Relaxed crystal structures

MgTaO3 (I-4m2), relaxed in r2SCAN:
{"group": "I-4m2", "cell": {"a": 3.063, "c": 12.427}, "sites": [["Mg", "2a", 0, 0, 0], ["Ta", "2c", 0, 0.5, 0.25], ["O", "2d", 0, 0.5, 0.75], ["O", "4f", 0, 0.5, 0.095]]}

MgTaO3 (R32), relaxed in r2SCAN:
{"group": "R32", "cell": {"a": 5.284, "c": 13.54}, "sites": [["Ta", "6c", 0, 0, 0.0941], ["Mg", "6c", 0, 0, 0.3957], ["O", "9d", 0.3122, 0, 0], ["O", "9e", 0.684, 0, 0.5]]}

MgTaO3 (P-1), relaxed in r2SCAN:
{"group": "P-1", "cell": {"a": 5.57, "b": 5.61, "c": 5.895, "alpha": 53.79, "beta": 53.13, "gamma": 53.86}, "sites": [["Ta", "2i", 0.1891, 0.1327, 0.1394], ["Mg", "2i", 0.358, 0.3525, 0.3515], ["O", "2i", 0.5708, 0.9432, 0.2557], ["O", "2i", 0.2294, 0.548, 0.9674], ["O", "2i", 0.9362, 0.2345, 0.5627]]}

MgTaO3 (P-3c1), relaxed in r2SCAN:
{"group": "P-3c1", "cell": {"a": 5.087, "c": 28.858}, "sites": [["Ta", "2b", 0, 0, 0], ["Ta", "4d", "2/3", "1/3", 0.0823], ["Ta", "6f", 0.6658, 0, 0.25], ["Mg", "4d", "1/3", "2/3", 0.0645], ["Mg", "4d", "1/3", "2/3", 0.1587], ["Mg", "4c", 0, 0, 0.1446], ["O", "12g", 0.3343, 0.0325, 0.0398], ["O", "12g", 0.6365, -0.0079, 0.1172], ["O", "12g", 0.3194, -0.0127, 0.2042]]}

MgTaO3 (Pbcn), relaxed in r2SCAN:
{"group": "Pbcn", "cell": {"a": 29.767, "b": 5.828, "c": 5.078}, "sites": [["Mg", "4c", 0, 0.127, 0.25], ["Mg", "4c", 0, 0.6103, 0.25], ["O", "8d", 0.0422, 0.1131, 0.6145], ["O", "8d", 0.0377, 0.6429, 0.5649], ["Ta", "8d", 0.0869, 0.1743, 0.9156], ["O", "8d", 0.1154, 0.1072, 0.2494], ["O", "8d", 0.1237, 0.6145, 0.2648], ["Mg", "8d", 0.1593, 0.6565, 0.9226], ["O", "8d", 0.2065, 0.1326, 0.5838], ["O", "8d", 0.2046, 0.6161, 0.597], ["Ta", "8d", 0.2494, 0.1245, 0.2551]]}

MgTaO3 (P21/c), relaxed in r2SCAN:
{"group": "P2_1/c", "cell": {"a": 29.859, "b": 5.798, "c": 5.089, "beta": 87.44}, "sites": [["O", "4e", -0.0009, 0.8742, 0.7512], ["Mg", "4e", 0.0406, 0.8769, 0.0842], ["Mg", "4e", 0.0416, 0.3676, 0.0603], ["O", "4e", 0.0823, 0.8632, 0.426], ["O", "4e", 0.0789, 0.3914, 0.3757], ["Ta", "4e", 0.1275, 0.9259, 0.7182], ["O", "4e", 0.1558, 0.8576, 0.0426], ["O", "4e", 0.1644, 0.3643, 0.0555], ["Mg", "4e", 0.2, 0.4068, 0.7048], ["O", "4e", 0.2471, 0.8821, 0.353], ["O", "4e", 0.2451, 0.3664, 0.3669], ["Ta", "4e", 0.29, 0.8746, 1.0132], ["Ta", "4e", 0.2911, 0.3745, 1.0128], ["O", "4e", 0.3339, 0.3819, 0.3299], ["O", "4e", 0.3359, 0.8663, 0.3435], ["Mg", "4e", 0.381, 0.9051, 0.6576], ["O", "4e", 0.4267, 0.3637, 0.9751], ["O", "4e", 0.4157, 0.8726, 0.9927], ["Ta", "4e", 0.4545, 0.4241, 0.6332], ["O", "4e", 0.4964, 0.3615, 0.31]]}

MgTaO3 (Pbca), relaxed in r2SCAN:
{"group": "Pbca", "cell": {"a": 29.766, "b": 5.827, "c": 5.069}, "sites": [["Mg", "8c", -0.0005, 0.8705, 0.2716], ["O", "8c", 0.0408, 0.8639, 0.6117], ["O", "8c", 0.0384, 0.3893, 0.5614], ["Ta", "8c", 0.0865, 0.9284, 0.9179], ["O", "8c", 0.1147, 0.8567, 0.2491], ["O", "8c", 0.1238, 0.364, 0.264], ["Mg", "8c", 0.1593, 0.4079, 0.9216], ["O", "8c", 0.2065, 0.8823, 0.5838], ["O", "8c", 0.2046, 0.3664, 0.5969], ["Ta", "8c", 0.2495, 0.8745, 0.2551]]}

MgTaO3 (P-1), no spin, relaxed in r2SCAN:
{"group": "P-1", "cell": {"a": 14.901, "b": 5.788, "c": 5.167, "alpha": 89.74, "beta": 90.03, "gamma": 89.81}, "sites": [["Mg", "2i", 0.0003, 0.1273, 0.2491], ["Mg", "2i", 0.0001, 0.6111, 0.2498], ["O", "2i", 0.0849, 0.1121, 0.62], ["O", "2i", 0.0846, 0.8859, 0.1186], ["O", "2i", 0.0739, 0.6425, 0.5652], ["O", "2i", 0.0755, 0.3566, 0.0621], ["Ta", "2i", 0.1738, 0.1698, 0.9201], ["Ta", "2i", 0.1728, 0.8256, 0.4218], ["O", "2i", 0.2295, 0.1052, 0.2523], ["O", "2i", 0.2302, 0.8876, 0.7521], ["O", "2i", 0.2444, 0.609, 0.2755], ["O", "2i", 0.2489, 0.378, 0.7667], ["Mg", "2i", 0.3148, 0.6499, 0.9346], ["Mg", "2i", 0.3194, 0.3362, 0.4272], ["O", "2i", 0.4253, 0.1333, 0.5693], ["O", "2i", 0.4014, 0.8717, 0.09], ["O", "2i", 0.4203, 0.6177, 0.583], ["O", "2i", 0.3988, 0.384, 0.1066], ["Ta", "2i", 0.499, 0.1224, 0.2155], ["Ta", "2i", 0.4988, 0.6267, 0.2165]]}

MgTaO3 (Pnma), relaxed in r2SCAN:
{"group": "Pnma", "cell": {"a": 5.083, "b": 29.654, "c": 5.846}, "sites": [["Mg", "8d", 0.246, 0.0129, 0.1082], ["Mg", "8d", 0.249, 0.1592, 0.0954], ["Ta", "4c", 0.0785, 0.25, 0.872], ["Ta", "4c", 0.0877, 0.25, 0.3778], ["Ta", "8d", 0.2423, 0.0865, 0.5796], ["O", "8d", 0.0453, 0.5409, 0.3543], ["O", "8d", 0.0723, 0.7044, 0.8659], ["O", "8d", 0.0805, 0.115, 0.8612], ["O", "8d", 0.0905, 0.1233, 0.3673], ["O", "8d", 0.0932, 0.7066, 0.3813], ["O", "8d", 0.1155, 0.538, 0.8933]]}

MgTaO3 (Pbcn), no spin, relaxed in r2SCAN:
{"group": "Pbcn", "cell": {"a": 30.162, "b": 5.805, "c": 5.026}, "sites": [["Mg", "4c", 0, 0.1055, 0.25], ["Mg", "4c", 0, 0.6211, 0.25], ["O", "8d", 0.0421, 0.1159, 0.5603], ["O", "8d", 0.0388, 0.6437, 0.6033], ["Ta", "8d", 0.0879, 0.1851, 0.2614], ["O", "8d", 0.1157, 0.1019, 0.93], ["O", "8d", 0.1246, 0.607, 0.9171], ["Mg", "8d", 0.1601, 0.6629, 0.2583], ["O", "8d", 0.2069, 0.1315, 0.5924], ["O", "8d", 0.205, 0.6173, 0.5807], ["Ta", "8d", 0.2496, 0.1245, 0.9215]]}
